Relaxed point defects in LaSbO4 (P21/c)

Each is one defect in a periodic cell, named by the atoms that it adds and removes. Nearby atoms may have rearranged, and its site needn't be the most stable one. Unless it was free, the lattice is the bulk crystal's, which may come from another functional.

Te in place of one Sb atom (La16O64Sb15Te, charge -1), loosely relaxed in r2SCAN+rVV10:
96
Lattice="-11.289 0 -0.8744 -2.8573 0 -11.0141 -5.6445 -10.9078 -0.4372" pbc="T T T"
O -15.584 -8.657 -11.638
O -15.356 -3.006 -11.623
O -10.07 -8.441 -11.436
Sb -13.919 -9.507 -11.215
O -9.703 -2.804 -11.133
La -17.191 -6.899 -10.957
O -17.865 -10.15 -10.851
Te -8.472 -9.497 -10.638
O -12.183 -10.1 -10.473
La -11.593 -6.919 -10.515
O -14.312 -5.866 -10.357
O -9.039 -0.39 -10.35
O -11.061 -4.677 -10.329
La -11.737 -1.437 -10.213
O -3.618 -0.607 -9.99
Sb -15.029 -4.05 -9.9
O -8.492 -5.735 -9.822
La -6.051 -1.451 -9.763
O -13.646 -8.319 -9.573
O -5.536 -4.649 -9.548
Sb -9.404 -4.01 -9.492
O -13.359 -3.192 -9.515
O -7.803 -3.056 -9.017
O -7.658 -7.978 -8.931
O -16.284 -7.636 -8.933
O -10.467 -7.806 -8.653
Sb -14.587 -6.863 -8.553
O -10.442 -2.614 -8.49
La -17.931 -9.432 -8.264
Sb -8.932 -6.782 -8.07
O -15.203 -5.014 -8.068
O -4.709 -2.587 -8.041
La -12.238 -9.423 -7.902
O -12.801 -6.341 -7.916
O -9.909 -5.061 -7.767
O -14.98 -10.518 -7.683
La -12.445 -4.042 -7.548
O -11.839 -0.809 -7.531
O -9.342 -10.494 -7.291
O -7.41 -6.022 -7.07
La -6.753 -3.898 -7.145
O -6.18 -0.796 -7.146
O -14.283 -8.089 -6.91
Sb -10.111 -1.417 -6.835
O -8.674 -8.06 -6.464
O -8.464 -2.276 -6.37
Sb -4.447 -1.389 -6.406
O -16.962 -8.607 -6.336
O -11.332 -8.596 -5.956
O -2.806 -2.27 -5.972
Sb -15.329 -9.501 -5.913
O -11.106 -2.861 -5.848
Sb -9.684 -9.482 -5.506
O -5.449 -2.817 -5.39
La -13.01 -6.945 -5.174
O -13.635 -10.131 -5.133
O -10.477 -0.399 -5.051
O -12.546 -4.685 -5.001
O -7.961 -10.118 -4.812
La -7.432 -6.833 -4.744
O -4.843 -0.361 -4.651
O -10.08 -5.898 -4.642
O -6.888 -4.59 -4.359
La -7.476 -1.453 -4.446
O -15.039 -8.295 -4.263
O -4.364 -5.828 -4.155
Sb -10.831 -4.091 -4.217
La -1.79 -1.444 -4.06
O -9.406 -8.316 -3.847
O -9.187 -3.219 -3.759
Sb -5.124 -4.024 -3.747
O -12.057 -7.849 -3.281
O -3.478 -3.137 -3.332
O -11.831 -2.682 -3.218
O -6.394 -7.694 -2.887
Sb -10.438 -6.907 -2.849
O -6.109 -2.581 -2.743
O -14.285 -6.303 -2.556
La -13.823 -9.481 -2.5
O -11.291 -5.141 -2.48
Sb -4.753 -6.87 -2.381
O -16.452 -10.49 -2.274
La -8.067 -9.488 -2.175
O -8.726 -6.211 -2.183
O -10.638 -10.541 -1.947
O -5.445 -5.03 -1.944
La -8.126 -4.004 -1.847
O -7.541 -0.78 -1.838
Sb -11.54 -1.477 -1.56
O -1.928 -0.847 -1.512
La -2.575 -4.036 -1.419
O -10.093 -8.065 -1.205
O -9.845 -2.276 -1.159
Sb -5.815 -1.405 -1.101
O -4.5 -8.071 -0.721
O -4.185 -2.324 -0.658

Te in place of one Sb atom (La16O64Sb15Te, atomic moments summing to 0.9 μB), loosely relaxed in r2SCAN+rVV10:
96
Lattice="-11.289 0 -0.8744 -2.8573 0 -11.0141 -5.6445 -10.9078 -0.4372" pbc="T T T"
O -15.591 -8.641 -11.639
O -15.366 -2.914 -11.591
O -9.967 -8.529 -11.309
Sb -13.932 -9.502 -11.207
O -9.707 -2.813 -11.129
O -17.874 -10.12 -10.914
La -17.221 -6.892 -10.949
Te -8.365 -9.501 -10.718
O -12.193 -10.097 -10.48
La -11.643 -6.896 -10.475
O -14.32 -5.866 -10.357
O -9.055 -0.39 -10.35
O -11.075 -4.675 -10.298
La -11.732 -1.466 -10.202
Sb -15.041 -4.047 -9.907
O -3.501 -0.515 -9.948
O -8.524 -5.777 -9.838
La -6.073 -1.449 -9.752
O -13.66 -8.316 -9.564
O -5.524 -4.64 -9.642
Sb -9.398 -4.023 -9.488
O -13.37 -3.196 -9.505
O -7.82 -8.127 -9.042
O -16.308 -7.683 -8.964
O -7.787 -3.087 -9.02
O -10.549 -7.786 -8.619
Sb -14.627 -6.867 -8.558
O -10.436 -2.626 -8.485
La -17.948 -9.442 -8.256
Sb -8.969 -6.818 -8.091
O -15.3 -5.033 -8.098
O -4.726 -2.594 -8.043
La -12.288 -9.446 -7.875
O -12.85 -6.307 -7.92
O -14.962 -10.514 -7.68
O -9.867 -5.064 -7.746
O -11.819 -0.79 -7.575
La -12.442 -4.027 -7.536
O -9.315 -10.506 -7.267
O -7.344 -6.134 -7.204
La -6.759 -3.947 -7.135
O -6.174 -0.796 -7.139
O -14.313 -8.069 -6.913
Sb -10.105 -1.411 -6.839
O -8.683 -8.068 -6.471
O -8.463 -2.286 -6.382
Sb -4.445 -1.397 -6.404
O -16.975 -8.604 -6.34
O -2.8 -2.278 -5.967
Sb -15.334 -9.495 -5.913
O -11.336 -8.602 -5.944
O -11.112 -2.837 -5.841
Sb -9.691 -9.488 -5.492
O -5.448 -2.827 -5.396
O -13.622 -10.114 -5.163
La -12.999 -6.93 -5.197
O -10.484 -0.387 -5.062
O -12.517 -4.682 -4.979
O -7.971 -10.108 -4.761
La -7.408 -6.857 -4.758
O -10.027 -5.864 -4.615
O -4.838 -0.373 -4.642
La -7.478 -1.452 -4.458
O -6.88 -4.616 -4.404
O -15.033 -8.289 -4.266
O -4.356 -5.829 -4.159
Sb -10.809 -4.065 -4.206
La -1.813 -1.444 -4.043
O -9.4 -8.297 -3.84
Sb -5.129 -4.025 -3.752
O -9.172 -3.179 -3.749
O -12.043 -7.791 -3.28
O -3.48 -3.147 -3.321
O -11.827 -2.655 -3.206
O -6.397 -7.712 -2.851
Sb -10.412 -6.878 -2.836
O -6.123 -2.59 -2.751
La -13.735 -9.46 -2.548
O -14.307 -6.294 -2.519
O -11.238 -5.099 -2.454
Sb -4.749 -6.861 -2.399
O -16.41 -10.494 -2.331
La -8.081 -9.468 -2.156
O -8.695 -6.237 -2.126
O -10.675 -10.524 -1.957
O -5.47 -5.037 -1.959
La -8.126 -4.014 -1.846
O -7.555 -0.783 -1.839
Sb -11.515 -1.458 -1.563
O -1.92 -0.809 -1.453
La -2.568 -4.023 -1.395
O -10.087 -8.067 -1.192
O -9.843 -2.282 -1.137
Sb -5.83 -1.404 -1.108
O -4.468 -8.095 -0.732
O -4.19 -2.303 -0.662

Te in place of one Sb atom (La32O128Sb31Te, charge +1), loosely relaxed in r2SCAN+rVV10:
192
Lattice="8.5018 0 11.4514 2.7873 10.9078 -10.5769 -2.7873 10.9078 10.5769" pbc="T T T"
O 1.982 11.295 -6.374
O 5.126 10.113 -6.29
O 2.595 13.742 -5.63
O 2.84 8.617 -5.518
Sb 1.586 12.321 -4.613
O 3.314 11.711 -3.886
O 6.437 10.523 -3.766
O 1.29 5.07 -3.726
O 1.282 15.972 -3.732
La 3.811 9.459 -3.586
O 1.898 13.531 -2.973
O 2.145 7.744 -2.872
Sb 0.889 4.051 -1.978
O 4.886 14.081 -1.974
Sb 0.89 14.952 -1.962
O 5.131 8.288 -1.882
La 3.212 12.361 -1.255
O 2.585 4.631 -1.175
O 2.612 15.565 -1.228
O 0.585 11.296 -1.085
O 3.723 10.117 -0.976
La 3.135 17.802 -0.961
La 3.121 6.898 -0.945
O 6.227 11.297 -0.655
O 9.39 10.14 -0.525
O 1.201 2.8 -0.29
O 1.202 13.741 -0.322
O 1.445 8.611 -0.233
Sb 5.442 9.497 -0.244
O 1.451 19.556 -0.239
O 6.842 13.744 0.114
O 7.093 8.626 0.202
Te 0.237 1.401 0.659
Sb 0.194 12.316 0.683
O 4.192 13.197 0.671
O 4.438 8.073 0.761
Sb 5.838 12.318 1.115
La 2.532 4.01 1.415
O 1.914 11.702 1.424
La 2.516 14.913 1.388
O -0.137 5.037 1.541
O 5.07 10.513 1.532
O -0.11 15.982 1.561
O 3.026 6.249 1.66
La 2.421 9.455 1.693
O 3.03 17.163 1.659
La 2.445 20.344 1.701
O 7.571 11.712 1.837
O 5.523 5.06 1.999
O 10.759 10.579 1.997
O 5.536 15.968 1.991
La 8.025 9.454 2.152
O 0.48 2.55 2.288
O 0.506 13.533 2.324
Sb 4.744 6.862 2.405
O 0.749 7.72 2.408
Sb 4.752 17.768 2.402
O 0.752 18.666 2.405
O 6.144 13.523 2.759
O 6.39 7.74 2.853
O 3.504 3.145 3.328
Sb -0.52 4.032 3.305
O 3.493 14.069 3.316
Sb -0.499 14.957 3.327
O 3.736 8.283 3.405
O 3.743 19.189 3.41
O 9.136 14.056 3.721
Sb 5.144 4.039 3.77
O 9.384 8.296 3.846
Sb 5.137 14.946 3.764
O 1.221 4.628 3.999
La 1.822 12.356 4.031
La 1.826 1.441 4.068
O 1.219 15.569 4.07
O 4.347 5.836 4.171
O -0.81 11.296 4.209
O 4.36 16.747 4.168
La 1.73 6.893 4.337
O 2.329 10.112 4.308
La 1.724 17.813 4.343
O 6.859 4.662 4.513
La 7.458 12.357 4.473
O 6.868 15.563 4.482
O 4.834 11.299 4.639
La 7.369 6.902 4.789
O 7.974 10.115 4.751
La 7.372 17.813 4.777
Sb 4.049 9.498 5.048
O -0.194 13.742 4.969
Sb 4.052 20.406 5.049
O 0.053 8.607 5.052
O 5.46 2.829 5.413
O 5.453 13.745 5.405
O 5.694 8.618 5.492
Sb 9.696 9.5 5.49
O 5.695 19.522 5.493
O 2.8 2.3 5.966
O 3.04 8.075 6.047
Sb -1.196 12.318 5.975
O 2.802 13.202 5.963
O 3.04 18.987 6.051
Sb 4.444 1.411 6.409
Sb 4.446 12.321 6.408
O 8.448 13.208 6.387
O 8.688 8.078 6.491
La 1.116 4.007 6.683
O 0.528 11.711 6.711
La 1.138 14.915 6.657
O 3.661 10.521 6.817
O 1.634 6.246 6.952
La 1.03 9.458 6.976
O 1.638 17.156 6.959
La 6.768 4.001 7.122
O 6.168 11.708 7.144
La 6.771 14.913 7.116
O 4.144 5.073 7.287
O 9.307 10.523 7.256
O 4.147 15.98 7.286
O 7.284 6.244 7.393
La 6.672 9.463 7.424
O 7.279 17.16 7.394
La 6.678 20.362 7.41
O -0.886 13.528 7.627
Sb 3.355 6.872 7.689
O -0.648 7.748 7.706
Sb 3.358 17.777 7.696
O 4.748 2.629 8.047
Sb 8.999 6.872 8.131
O 5 7.751 8.135
O 4.759 13.534 8.052
Sb 9 17.77 8.131
O 5.001 18.661 8.142
O 2.111 14.094 8.606
O 2.344 8.292 8.691
Sb 3.742 4.054 9.05
O 7.749 14.07 9.041
O 7.743 3.159 9.075
O 7.99 8.289 9.132
Sb 3.762 14.963 9.056
O 7.987 19.199 9.136
La 0.501 12.383 9.301
O 2.96 5.853 9.46
O -2.215 11.33 9.522
O 2.974 16.758 9.467
O 0.941 10.126 9.589
La 6.033 1.449 9.747
O 5.462 4.661 9.801
La 6.075 12.358 9.762
O 5.48 15.573 9.799
O 8.609 5.846 9.896
O 3.431 11.313 9.927
O 8.611 16.756 9.899
O 6.582 10.113 10.04
La 5.976 6.911 10.063
La 5.976 17.816 10.071
Sb 2.656 9.507 10.334
O 4.063 13.748 10.699
O 4.299 8.625 10.78
Sb 8.302 9.497 10.777
Sb 8.299 20.391 10.768
O 1.647 8.082 11.337
O 1.411 13.207 11.264
O 7.121 2.217 11.706
Sb 3.057 12.324 11.705
O 7.052 13.2 11.691
O 7.294 8.07 11.777
O 7.283 19.028 11.799
O -0.871 11.715 11.922
O 2.263 10.525 12.105
La 5.329 4.029 12.413
O 4.773 11.702 12.439
La 5.384 14.916 12.408
O 7.916 10.514 12.547
O 5.876 6.252 12.677
La 5.284 9.457 12.711
O 5.893 17.17 12.67
O 3.373 13.532 13.345
Sb 7.601 6.855 13.414
O 3.607 7.741 13.424
Sb 7.605 17.779 13.427
O 6.356 14.077 14.339
O 6.598 8.279 14.422
La 4.693 12.359 15.049
O 7.208 5.828 15.179
O 2.052 11.297 15.223
O 7.217 16.758 15.19
O 5.19 10.111 15.333
Sb 6.911 9.493 16.065
O 5.656 13.198 16.992
O 5.902 8.074 17.069
O 6.527 10.517 17.842
O 3.365 11.7 17.753

Te in place of one Sb atom (La16O64Sb15Te, charge +1), loosely relaxed in HSE06:
96
Lattice="-11.289 0 -0.8744 -2.8573 0 -11.0141 -5.6445 -10.9078 -0.4372" pbc="T T T"
O -15.592 -8.642 -11.659
O -15.363 -2.772 -11.525
Sb -13.945 -9.504 -11.219
O -9.878 -8.708 -11.225
O -9.697 -2.818 -11.111
O -17.92 -10.129 -10.932
La -17.268 -6.895 -10.944
Te -8.267 -9.52 -10.807
La -11.685 -6.872 -10.513
O -12.26 -10.128 -10.438
O -9.103 -0.377 -10.385
O -14.229 -5.822 -10.301
O -11.087 -4.663 -10.273
La -11.69 -1.49 -10.159
O -8.609 -5.855 -9.886
Sb -15.044 -4.045 -9.898
O -3.427 -0.315 -9.922
O -5.416 -4.671 -9.848
La -6.124 -1.472 -9.708
O -13.645 -8.27 -9.583
Sb -9.403 -4.066 -9.472
O -13.398 -3.179 -9.461
O -8.027 -8.343 -9.186
O -16.289 -7.738 -9.025
O -7.752 -3.221 -9.022
O -10.653 -7.738 -8.625
Sb -14.652 -6.861 -8.575
O -10.396 -2.652 -8.458
La -17.962 -9.455 -8.294
Sb -9.017 -6.876 -8.159
O -15.476 -5.089 -8.184
O -4.764 -2.639 -8.025
La -12.337 -9.457 -7.884
O -12.97 -6.226 -7.796
O -9.825 -5.106 -7.752
O -14.919 -10.537 -7.655
O -11.756 -0.769 -7.643
La -12.413 -3.993 -7.512
O -7.319 -6.263 -7.41
O -9.269 -10.546 -7.217
O -6.125 -0.773 -7.183
La -6.769 -4.018 -7.072
O -14.345 -8.086 -6.938
Sb -10.089 -1.404 -6.824
O -8.695 -8.098 -6.521
O -16.99 -8.638 -6.375
O -8.447 -2.273 -6.381
Sb -4.451 -1.408 -6.386
O -11.339 -8.633 -5.958
Sb -15.341 -9.501 -5.933
O -2.805 -2.269 -5.939
O -11.099 -2.806 -5.815
Sb -9.702 -9.505 -5.504
O -5.452 -2.82 -5.383
La -13.012 -6.904 -5.261
O -13.662 -10.122 -5.141
O -10.515 -0.365 -5.097
O -12.456 -4.681 -4.974
La -7.386 -6.917 -4.803
O -8.031 -10.127 -4.688
O -4.874 -0.368 -4.664
O -9.955 -5.81 -4.572
O -6.814 -4.695 -4.547
La -7.461 -1.45 -4.447
O -15.038 -8.272 -4.283
Sb -10.785 -4.041 -4.18
O -4.314 -5.82 -4.14
La -1.828 -1.459 -4.004
O -9.399 -8.258 -3.869
Sb -5.143 -4.046 -3.75
O -9.147 -3.171 -3.727
O -12.037 -7.697 -3.307
O -3.497 -3.19 -3.29
O -11.8 -2.633 -3.169
Sb -10.389 -6.843 -2.853
O -6.399 -7.725 -2.847
O -6.148 -2.636 -2.745
La -13.649 -9.428 -2.618
O -14.396 -6.254 -2.45
O -11.201 -5.07 -2.451
Sb -4.755 -6.848 -2.435
O -16.327 -10.505 -2.342
La -8.118 -9.451 -2.178
O -8.713 -6.234 -2.044
O -5.572 -5.081 -2.028
O -10.675 -10.527 -1.94
O -7.511 -0.762 -1.902
La -8.141 -4.005 -1.813
Sb -11.494 -1.417 -1.543
O -1.851 -0.741 -1.452
La -2.519 -4.007 -1.355
O -10.092 -8.086 -1.215
O -9.842 -2.235 -1.092
Sb -5.841 -1.401 -1.109
O -4.446 -8.131 -0.745
O -4.193 -2.259 -0.662

Te in place of one Sb atom (La16O64Sb15Te, atomic moments summing to 0.8 μB), loosely relaxed in HSE06:
96
Lattice="-11.289 0 -0.8744 -2.8573 0 -11.0141 -5.6445 -10.9078 -0.4372" pbc="T T T"
O -15.59 -8.666 -11.66
O -15.356 -2.899 -11.576
O -9.979 -8.585 -11.329
Sb -13.933 -9.508 -11.22
O -9.707 -2.796 -11.108
La -17.23 -6.913 -10.964
O -17.92 -10.154 -10.872
Te -8.355 -9.515 -10.757
La -11.64 -6.908 -10.509
O -12.243 -10.125 -10.433
O -9.093 -0.369 -10.38
O -14.274 -5.847 -10.329
O -11.028 -4.697 -10.331
La -11.728 -1.477 -10.168
O -3.539 -0.482 -9.983
Sb -15.038 -4.055 -9.892
O -8.504 -5.756 -9.812
O -5.484 -4.663 -9.687
La -6.066 -1.456 -9.724
O -13.657 -8.297 -9.584
Sb -9.397 -4.027 -9.471
O -13.372 -3.21 -9.489
O -7.814 -8.112 -9.038
O -16.296 -7.675 -8.977
O -7.785 -3.109 -8.997
O -10.548 -7.763 -8.64
Sb -14.622 -6.861 -8.572
O -10.426 -2.64 -8.466
La -17.95 -9.433 -8.279
Sb -8.966 -6.816 -8.109
O -15.337 -5.054 -8.123
O -4.721 -2.612 -8.025
La -12.295 -9.442 -7.903
O -12.886 -6.29 -7.869
O -9.887 -5.086 -7.774
O -14.929 -10.534 -7.649
O -11.768 -0.768 -7.62
La -12.43 -4.019 -7.516
O -9.284 -10.524 -7.239
O -7.402 -6.103 -7.164
O -6.128 -0.773 -7.184
La -6.758 -3.936 -7.099
O -14.317 -8.09 -6.93
Sb -10.103 -1.404 -6.821
O -8.684 -8.082 -6.486
O -16.978 -8.631 -6.357
O -8.459 -2.256 -6.36
Sb -4.443 -1.391 -6.391
O -11.337 -8.631 -5.964
Sb -15.337 -9.5 -5.928
O -2.798 -2.251 -5.949
O -11.104 -2.822 -5.824
Sb -9.691 -9.493 -5.509
O -5.444 -2.805 -5.378
La -13.001 -6.941 -5.233
O -13.674 -10.138 -5.117
O -10.516 -0.368 -5.09
O -12.47 -4.704 -5.017
La -7.419 -6.858 -4.777
O -8.019 -10.133 -4.716
O -4.869 -0.353 -4.672
O -9.995 -5.843 -4.583
O -6.839 -4.629 -4.454
La -7.469 -1.454 -4.428
O -15.036 -8.27 -4.284
Sb -10.808 -4.069 -4.19
O -4.324 -5.808 -4.132
La -1.803 -1.453 -4.021
O -9.41 -8.282 -3.858
Sb -5.129 -4.029 -3.737
O -9.172 -3.2 -3.73
O -12.045 -7.765 -3.302
O -3.481 -3.167 -3.299
O -11.822 -2.669 -3.19
O -6.398 -7.69 -2.865
Sb -10.415 -6.872 -2.849
O -6.121 -2.605 -2.731
La -13.736 -9.449 -2.578
O -14.356 -6.267 -2.48
O -11.267 -5.116 -2.481
Sb -4.751 -6.853 -2.416
O -16.38 -10.513 -2.311
La -8.1 -9.467 -2.192
O -8.744 -6.213 -2.075
O -5.511 -5.055 -1.989
O -10.646 -10.543 -1.929
O -7.51 -0.757 -1.889
La -8.121 -4.005 -1.82
Sb -11.518 -1.455 -1.549
O -1.87 -0.786 -1.501
La -2.566 -4.01 -1.36
O -10.093 -8.086 -1.212
O -9.841 -2.248 -1.122
Sb -5.835 -1.397 -1.093
O -4.471 -8.116 -0.752
O -4.193 -2.272 -0.645

Te in place of one Sb atom (La16O64Sb15Te, charge -1), loosely relaxed in HSE06:
96
Lattice="-11.289 0 -0.8744 -2.8573 0 -11.0141 -5.6445 -10.9078 -0.4372" pbc="T T T"
O -15.586 -8.681 -11.661
O -15.347 -2.985 -11.607
O -10.085 -8.495 -11.453
Sb -13.922 -9.512 -11.227
O -9.705 -2.787 -11.114
La -17.196 -6.915 -10.969
O -17.905 -10.186 -10.819
Te -8.454 -9.501 -10.685
La -11.59 -6.937 -10.554
O -12.236 -10.127 -10.428
O -11.01 -4.707 -10.371
O -9.078 -0.37 -10.378
O -14.277 -5.85 -10.336
La -11.734 -1.448 -10.178
O -3.653 -0.566 -10.02
Sb -15.028 -4.058 -9.888
O -8.475 -5.717 -9.796
La -6.044 -1.457 -9.733
O -13.643 -8.302 -9.593
O -5.504 -4.669 -9.59
Sb -9.404 -4.015 -9.481
O -13.36 -3.209 -9.503
O -7.804 -3.078 -8.996
O -7.649 -7.962 -8.925
O -16.269 -7.631 -8.947
O -10.466 -7.79 -8.676
Sb -14.581 -6.858 -8.57
O -10.433 -2.634 -8.472
La -17.927 -9.429 -8.29
Sb -8.934 -6.784 -8.091
O -15.233 -5.032 -8.092
O -4.705 -2.605 -8.025
La -12.25 -9.421 -7.927
O -12.835 -6.328 -7.871
O -9.933 -5.087 -7.802
O -14.941 -10.542 -7.649
O -11.785 -0.789 -7.579
La -12.44 -4.039 -7.528
O -9.311 -10.513 -7.265
O -6.139 -0.777 -7.188
La -6.753 -3.895 -7.115
O -7.474 -5.997 -7.045
O -14.286 -8.108 -6.924
Sb -10.106 -1.415 -6.817
O -8.675 -8.074 -6.483
O -16.963 -8.635 -6.352
Sb -4.448 -1.384 -6.396
O -8.459 -2.254 -6.348
O -11.332 -8.623 -5.975
O -2.804 -2.242 -5.956
Sb -15.329 -9.506 -5.926
O -11.1 -2.847 -5.832
Sb -9.684 -9.485 -5.524
O -5.445 -2.797 -5.373
La -13.009 -6.955 -5.206
O -13.684 -10.154 -5.087
O -10.503 -0.382 -5.078
O -12.498 -4.707 -5.036
La -13.066 -1.45 -4.917
O -8.008 -10.139 -4.765
La -7.447 -6.832 -4.757
O -4.873 -0.342 -4.682
O -10.05 -5.877 -4.608
O -6.847 -4.602 -4.402
La -7.467 -1.455 -4.416
O -15.039 -8.275 -4.279
Sb -10.83 -4.093 -4.2
O -4.327 -5.804 -4.124
O -9.419 -8.299 -3.865
Sb -5.122 -4.026 -3.728
O -9.188 -3.239 -3.735
O -12.061 -7.821 -3.3
O -3.477 -3.154 -3.31
O -11.827 -2.695 -3.201
O -6.39 -7.666 -2.895
Sb -10.443 -6.9 -2.861
O -6.108 -2.595 -2.722
La -13.828 -9.472 -2.528
O -14.324 -6.273 -2.509
O -11.317 -5.155 -2.506
Sb -4.748 -6.859 -2.395
O -16.429 -10.504 -2.253
La -8.087 -9.485 -2.208
O -8.774 -6.192 -2.13
O -5.477 -5.044 -1.966
O -10.616 -10.558 -1.921
O -7.503 -0.754 -1.881
La -8.121 -3.998 -1.823
O -1.876 -0.821 -1.555
Sb -11.544 -1.472 -1.546
La -2.575 -4.021 -1.385
O -10.104 -8.084 -1.225
O -9.847 -2.241 -1.144
Sb -5.823 -1.398 -1.087
O -4.503 -8.082 -0.744
O -4.189 -2.29 -0.641
